Relaxed structures from a DFT study of AlMe2(OiPr) adsorbed on bare Si(100), with buckled dimers (p(2×2))

They can include metastable forms and reference structures, such as a clean host or a free molecule. Learned potentials proposed many of the starting structures, and made any amorphous part.

A slab (AlC5H29OSi56), relaxed in r2SCAN+rVV10 with the first 32 atoms held:
92
Lattice="10.8715 0 0 0 10.8715 0 0 0 33" pbc="T T F"
H 0.814 0.797 5.007
H 6.227 0.815 5
H 1.92 1.904 5.007
H 7.338 1.927 5
H 3.515 3.532 5.007
H 8.969 3.509 5
H 4.622 4.638 5.007
H 10.08 4.62 5
H 6.25 6.233 5.007
H 0.791 6.251 5
H 7.356 7.339 5.007
H 1.903 7.362 5
H 3.533 8.945 5
H 8.951 8.968 5.007
H 4.644 10.056 5
H 10.057 10.074 5.007
Si 0 0 5.929
Si 5.436 0 5.929
Si 2.718 2.718 5.929
Si 8.154 2.718 5.929
Si 0 5.436 5.929
Si 5.436 5.436 5.929
Si 2.718 8.154 5.929
Si 8.154 8.154 5.929
Si 4.077 1.359 7.287
Si 9.513 1.359 7.287
Si 1.359 4.077 7.287
Si 6.795 4.077 7.287
Si 4.077 6.795 7.287
Si 9.513 6.795 7.287
Si 1.359 9.513 7.287
Si 6.795 9.513 7.287
Si 8.145 0.01 8.643
Si 5.477 2.677 8.64
Si 10.832 2.762 8.643
Si 2.706 5.448 8.646
Si 8.164 5.428 8.645
Si 0.05 8.104 8.642
Si 5.392 8.194 8.642
Si 2.726 10.862 8.645
Si 1.346 1.387 9.911
Si 4.097 4.057 9.903
Si 6.767 6.809 9.91
Si 9.538 9.488 9.895
Si 6.812 1.341 10.09
Si 9.503 4.106 10.092
Si 1.38 6.774 10.109
Si 4.048 9.523 10.092
Si 10.87 -0.001 11.222
Si 2.706 2.742 11.235
Si 5.413 5.449 11.234
Si 8.155 8.155 11.222
Si 8.162 2.724 11.482
Si 0.007 5.43 11.521
Si 2.724 8.148 11.52
Si 5.431 10.864 11.482
Si 9.655 1.368 12.741
Si 4.046 1.466 12.729
Si 6.689 4.109 12.729
Si 6.785 9.369 12.742
Si 1.399 3.948 12.775
Si 4.206 6.756 12.773
Si 9.517 6.955 12.759
Si 1.2 9.508 12.759
Si 1.985 0.7 13.493
Si 7.455 6.17 13.492
Si 8.831 10.194 13.471
Si 3.276 4.88 13.873
Si 4.978 3.177 14.042
Si 0.43 2.281 14.183
Si 5.872 7.723 14.185
Si 10.397 8.63 14.206
H 0.55 5.755 15.195
H 2.391 7.599 15.197
O 3.158 4.999 15.611
C 0.848 5.503 16.217
C 2.635 7.304 16.221
Al 4.394 3.759 16.415
H 0.668 4.44 16.383
H 3.694 7.494 16.398
C 2.296 5.853 16.456
H 2.494 2.029 16.706
H 6.175 5.614 16.721
H 0.216 6.081 16.893
H 2.042 7.93 16.89
C 3.308 2.412 17.329
C 5.736 4.835 17.35
H 2.58 5.568 17.474
H 3.914 1.553 17.633
H 6.559 4.21 17.712
H 2.852 2.813 18.241
H 5.312 5.334 18.229

A slab (AlC5H29OSi56), relaxed in r2SCAN+rVV10 with the first 32 atoms held:
92
Lattice="10.8715 0 0 0 10.8715 0 0 0 33" pbc="T T F"
H 0.814 0.797 5.007
H 6.227 0.815 5
H 1.92 1.904 5.007
H 7.338 1.927 5
H 3.515 3.532 5.007
H 8.969 3.509 5
H 4.622 4.638 5.007
H 10.08 4.62 5
H 6.25 6.233 5.007
H 0.791 6.251 5
H 7.356 7.339 5.007
H 1.903 7.362 5
H 3.533 8.945 5
H 8.951 8.968 5.007
H 4.644 10.056 5
H 10.057 10.074 5.007
Si 0 0 5.929
Si 5.436 0 5.929
Si 2.718 2.718 5.929
Si 8.154 2.718 5.929
Si 0 5.436 5.929
Si 5.436 5.436 5.929
Si 2.718 8.154 5.929
Si 8.154 8.154 5.929
Si 4.077 1.359 7.287
Si 9.513 1.359 7.287
Si 1.359 4.077 7.287
Si 6.795 4.077 7.287
Si 4.077 6.795 7.287
Si 9.513 6.795 7.287
Si 1.359 9.513 7.287
Si 6.795 9.513 7.287
Si 8.142 0.015 8.646
Si 5.476 2.683 8.643
Si 10.824 2.766 8.641
Si 2.704 5.448 8.646
Si 8.174 5.416 8.643
Si 0.035 8.114 8.643
Si 5.399 8.191 8.639
Si 2.728 10.862 8.645
Si 1.334 1.385 9.898
Si 4.099 4.068 9.913
Si 6.784 6.806 9.895
Si 9.523 9.492 9.914
Si 6.822 1.358 10.093
Si 9.498 4.092 10.111
Si 1.361 6.769 10.093
Si 4.064 9.526 10.087
Si 0 0.004 11.228
Si 2.714 2.72 11.227
Si 5.484 5.407 11.227
Si 8.184 8.107 11.227
Si 5.437 0.012 11.477
Si 8.149 2.725 11.527
Si 10.866 5.441 11.527
Si 2.707 8.153 11.477
Si 4.077 1.5 12.745
Si 4.167 6.73 12.702
Si 6.86 9.424 12.702
Si 1.219 9.512 12.747
Si 9.673 1.368 12.773
Si 1.351 3.917 12.773
Si 6.7 4.142 12.785
Si 9.45 6.891 12.784
Si 2.025 0.693 13.488
Si 3.434 4.66 13.487
Si 8.93 10.157 13.486
Si 6.068 7.522 13.846
Si 7.752 5.841 14.056
Si 0.456 2.263 14.23
Si 5.036 3.134 14.171
Si 10.455 8.554 14.172
H 3.236 8.457 15.022
H 5.008 10.297 14.959
O 5.86 7.732 15.551
C 5.267 10.06 15.996
C 3.522 8.231 16.053
H 3.358 7.168 16.24
H 6.322 10.286 16.156
C 4.959 8.616 16.313
Al 7.103 6.507 16.421
H 4.674 10.713 16.639
H 2.863 8.802 16.709
H 5.151 4.842 16.819
H 8.682 8.53 16.808
C 5.971 5.254 17.412
C 8.35 7.666 17.39
H 5.219 8.402 17.354
H 9.255 7.127 17.686
H 6.549 4.4 17.778
H 5.535 5.738 18.293
H 7.893 8.041 18.313

A slab (AlC5H29OSi56), relaxed in r2SCAN+rVV10 with the first 32 atoms held:
92
Lattice="10.8715 0 0 0 10.8715 0 0 0 33" pbc="T T F"
H 0.814 0.797 5.007
H 6.227 0.815 5
H 1.92 1.904 5.007
H 7.338 1.927 5
H 3.515 3.532 5.007
H 8.969 3.509 5
H 4.622 4.638 5.007
H 10.08 4.62 5
H 6.25 6.233 5.007
H 0.791 6.251 5
H 7.356 7.339 5.007
H 1.903 7.362 5
H 3.533 8.945 5
H 8.951 8.968 5.007
H 4.644 10.056 5
H 10.057 10.074 5.007
Si 0 0 5.929
Si 5.436 0 5.929
Si 2.718 2.718 5.929
Si 8.154 2.718 5.929
Si 0 5.436 5.929
Si 5.436 5.436 5.929
Si 2.718 8.154 5.929
Si 8.154 8.154 5.929
Si 4.077 1.359 7.287
Si 9.513 1.359 7.287
Si 1.359 4.077 7.287
Si 6.795 4.077 7.287
Si 4.077 6.795 7.287
Si 9.513 6.795 7.287
Si 1.359 9.513 7.287
Si 6.795 9.513 7.287
Si 8.141 0.017 8.646
Si 5.464 2.697 8.644
Si 10.836 2.757 8.641
Si 8.184 5.41 8.64
Si 2.693 5.461 8.647
Si 0.033 8.118 8.645
Si 5.406 8.177 8.643
Si 2.733 10.849 8.643
Si 1.344 1.367 9.898
Si 4.085 4.083 9.916
Si 6.795 6.789 9.899
Si 9.517 9.492 9.916
Si 6.81 1.367 10.081
Si 9.518 4.095 10.107
Si 1.355 6.783 10.106
Si 4.059 9.505 10.089
Si 10.864 0.005 11.237
Si 2.67 2.76 11.217
Si 5.432 5.452 11.242
Si 8.173 8.112 11.227
Si 5.441 0 11.453
Si 8.159 2.718 11.501
Si 0.003 5.439 11.54
Si 2.716 8.145 11.512
Si 4.006 1.421 12.707
Si 6.846 9.423 12.704
Si 9.664 1.378 12.776
Si 1.436 3.989 12.78
Si 6.784 4.199 12.759
Si 4.113 6.669 12.76
Si 9.451 6.905 12.774
Si 1.208 9.511 12.764
Si 1.923 0.733 13.483
Si 4.686 3.506 13.487
Si 8.91 10.17 13.486
Si 6.009 7.547 13.855
Si 3.09 5.026 14.144
Si 7.744 5.903 14.061
Si 0.427 2.348 14.197
Si 10.432 8.566 14.176
H 3.594 9.116 14.805
H 5.671 10.494 15.309
O 5.855 7.748 15.575
H 3.19 7.721 15.83
C 3.627 8.72 15.826
C 5.044 8.709 16.345
C 5.71 10.066 16.314
Al 7.056 6.478 16.426
H 3.011 9.37 16.451
H 5.173 4.704 16.626
H 6.751 9.998 16.63
H 8.783 8.357 16.912
H 5.185 10.746 16.987
C 5.933 5.128 17.288
H 5.064 8.304 17.361
C 8.299 7.559 17.482
H 6.543 4.298 17.658
H 9.101 6.939 17.892
H 5.406 5.539 18.156
H 7.792 8.021 18.338

A slab (AlC5H29OSi56), relaxed in r2SCAN+rVV10 with the first 32 atoms held:
92
Lattice="10.8715 0 0 0 10.8715 0 0 0 33" pbc="T T F"
H 0.814 0.797 5.007
H 6.227 0.815 5
H 1.92 1.904 5.007
H 7.338 1.927 5
H 3.515 3.532 5.007
H 8.969 3.509 5
H 4.622 4.638 5.007
H 10.08 4.62 5
H 6.25 6.233 5.007
H 0.791 6.251 5
H 7.356 7.339 5.007
H 1.903 7.362 5
H 3.533 8.945 5
H 8.951 8.968 5.007
H 4.644 10.056 5
H 10.057 10.074 5.007
Si 0 0 5.929
Si 5.436 0 5.929
Si 2.718 2.718 5.929
Si 8.154 2.718 5.929
Si 0 5.436 5.929
Si 5.436 5.436 5.929
Si 2.718 8.154 5.929
Si 8.154 8.154 5.929
Si 4.077 1.359 7.287
Si 9.513 1.359 7.287
Si 1.359 4.077 7.287
Si 6.795 4.077 7.287
Si 4.077 6.795 7.287
Si 9.513 6.795 7.287
Si 1.359 9.513 7.287
Si 6.795 9.513 7.287
Si 8.145 0.014 8.643
Si 5.485 2.675 8.639
Si 10.828 2.76 8.638
Si 8.15 5.433 8.649
Si 2.709 5.45 8.645
Si 0.04 8.124 8.647
Si 5.392 8.191 8.647
Si 2.737 10.842 8.641
Si 1.345 1.367 9.88
Si 4.115 4.07 9.898
Si 6.752 6.806 9.931
Si 9.535 9.513 9.919
Si 6.814 1.334 10.095
Si 9.482 4.093 10.084
Si 1.386 6.795 10.092
Si 4.058 9.512 10.111
Si 0.025 0.007 11.238
Si 2.787 2.651 11.158
Si 8.155 8.157 11.222
Si 5.411 5.44 11.284
Si 5.431 0.002 11.497
Si 8.132 2.739 11.503
Si 10.865 5.446 11.46
Si 2.716 8.143 11.544
Si 1.464 3.941 12.574
Si 9.618 1.35 12.744
Si 4.054 1.488 12.736
Si 9.496 6.928 12.742
Si 6.782 9.36 12.747
Si 6.609 4.041 12.799
Si 4.173 6.727 12.826
Si 1.243 9.578 12.759
Si 7.439 6.099 13.486
Si 8.837 10.155 13.495
Si 2.313 0.455 13.943
Si 3.295 4.761 13.858
Si 0.599 2.148 13.973
Si 10.428 8.611 14.144
Si 4.988 3.078 14.245
Si 5.89 7.692 14.183
Al 0.67 4.163 15.239
O 2.329 4.932 15.398
H 3.216 7.519 15.628
H 3.608 10.095 15.654
C 2.813 10.845 15.697
H 9.193 4.786 15.925
H 10.21 6.237 16.015
H 1.496 7.385 16.057
H 3.196 0.838 16.242
C 10.184 5.16 16.201
H 1.966 10.423 16.242
H 4.844 5.688 16.305
C 2.513 7.16 16.383
C 2.713 5.685 16.628
C 4.118 5.325 17.037
H 4.246 4.248 17.15
H 10.29 5.003 17.28
H 2.71 7.71 17.305
H 2.001 5.327 17.379
H 4.34 5.814 17.988

A slab (AlC5H29OSi56), relaxed in r2SCAN+rVV10 with the first 32 atoms held:
92
Lattice="10.8715 0 0 0 10.8715 0 0 0 33" pbc="T T F"
H 0.814 0.797 5.007
H 6.227 0.815 5
H 1.92 1.904 5.007
H 7.338 1.927 5
H 3.515 3.532 5.007
H 8.969 3.509 5
H 4.622 4.638 5.007
H 10.08 4.62 5
H 6.25 6.233 5.007
H 0.791 6.251 5
H 7.356 7.339 5.007
H 1.903 7.362 5
H 3.533 8.945 5
H 8.951 8.968 5.007
H 4.644 10.056 5
H 10.057 10.074 5.007
Si 0 0 5.929
Si 5.436 0 5.929
Si 2.718 2.718 5.929
Si 8.154 2.718 5.929
Si 0 5.436 5.929
Si 5.436 5.436 5.929
Si 2.718 8.154 5.929
Si 8.154 8.154 5.929
Si 4.077 1.359 7.287
Si 9.513 1.359 7.287
Si 1.359 4.077 7.287
Si 6.795 4.077 7.287
Si 4.077 6.795 7.287
Si 9.513 6.795 7.287
Si 1.359 9.513 7.287
Si 6.795 9.513 7.287
Si 5.478 2.676 8.637
Si 10.844 2.756 8.648
Si 8.168 5.426 8.644
Si 2.687 5.456 8.639
Si 0.04 8.11 8.647
Si 5.392 8.204 8.641
Si 2.731 10.862 8.645
Si 8.151 10.868 8.647
Si 1.36 1.379 9.925
Si 4.081 4.063 9.876
Si 6.786 6.83 9.897
Si 9.527 9.474 9.928
Si 6.81 1.326 10.081
Si 9.514 4.102 10.09
Si 1.364 6.779 10.111
Si 4.05 9.534 10.1
Si 2.729 2.743 11.24
Si 5.361 5.506 11.155
Si 0.004 10.87 11.232
Si 8.161 8.131 11.273
Si 8.165 2.703 11.454
Si 10.865 5.434 11.536
Si 2.718 8.153 11.509
Si 5.455 10.854 11.506
Si 6.645 4.158 12.555
Si 4.213 6.778 12.746
Si 9.65 1.348 12.751
Si 4.064 1.467 12.755
Si 1.43 3.967 12.755
Si 9.451 6.891 12.811
Si 6.772 9.335 12.789
Si 1.197 9.496 12.768
Si 1.99 0.689 13.505
Si 8.828 10.159 13.493
Si 7.47 6.007 13.786
Si 3.176 5.035 13.945
Si 4.871 3.32 13.989
Si 0.455 2.294 14.151
Si 5.827 7.705 14.239
Si 10.4 8.59 14.207
Al 6.898 3.428 15.25
O 7.656 5.102 15.342
H 1.909 6.32 15.635
H 10.25 5.414 15.738
C 2.672 5.538 15.693
H 7.505 1.067 15.904
H 8.972 2.065 15.946
C 7.903 2.05 16.173
H 2.258 4.689 16.241
H 3.525 5.94 16.242
H 8.278 6.845 16.223
C 8.275 5.787 16.504
C 9.688 5.283 16.664
H 9.705 4.226 16.936
H 7.791 2.152 17.258
H 10.192 5.855 17.445
H 6.377 5.953 17.501
C 7.382 5.578 17.702
H 7.332 4.52 17.976
H 7.784 6.119 18.56

The free adsorbate (AlC5H13O), relaxed in r2SCAN+rVV10:
20
AlC5H13O
Al 1.156 -0.813 0.304
C 0.211 -2.227 1.256
H 0.805 -2.638 2.077
H -0.001 -3.066 0.585
H -0.747 -1.902 1.668
C 3.042 -0.871 -0.147
H 3.311 -1.802 -0.654
H 3.666 -0.822 0.75
H 3.334 -0.041 -0.793
C -1.856 0.382 -1.209
C -1.05 0.952 -0.053
C -1.129 2.468 -0.001
O 0.309 0.574 -0.187
H -2.907 0.671 -1.137
H -1.802 -0.709 -1.216
H -1.457 0.753 -2.156
H -1.455 0.547 0.887
H -0.533 2.851 0.828
H -0.736 2.89 -0.928
H -2.16 2.801 0.127
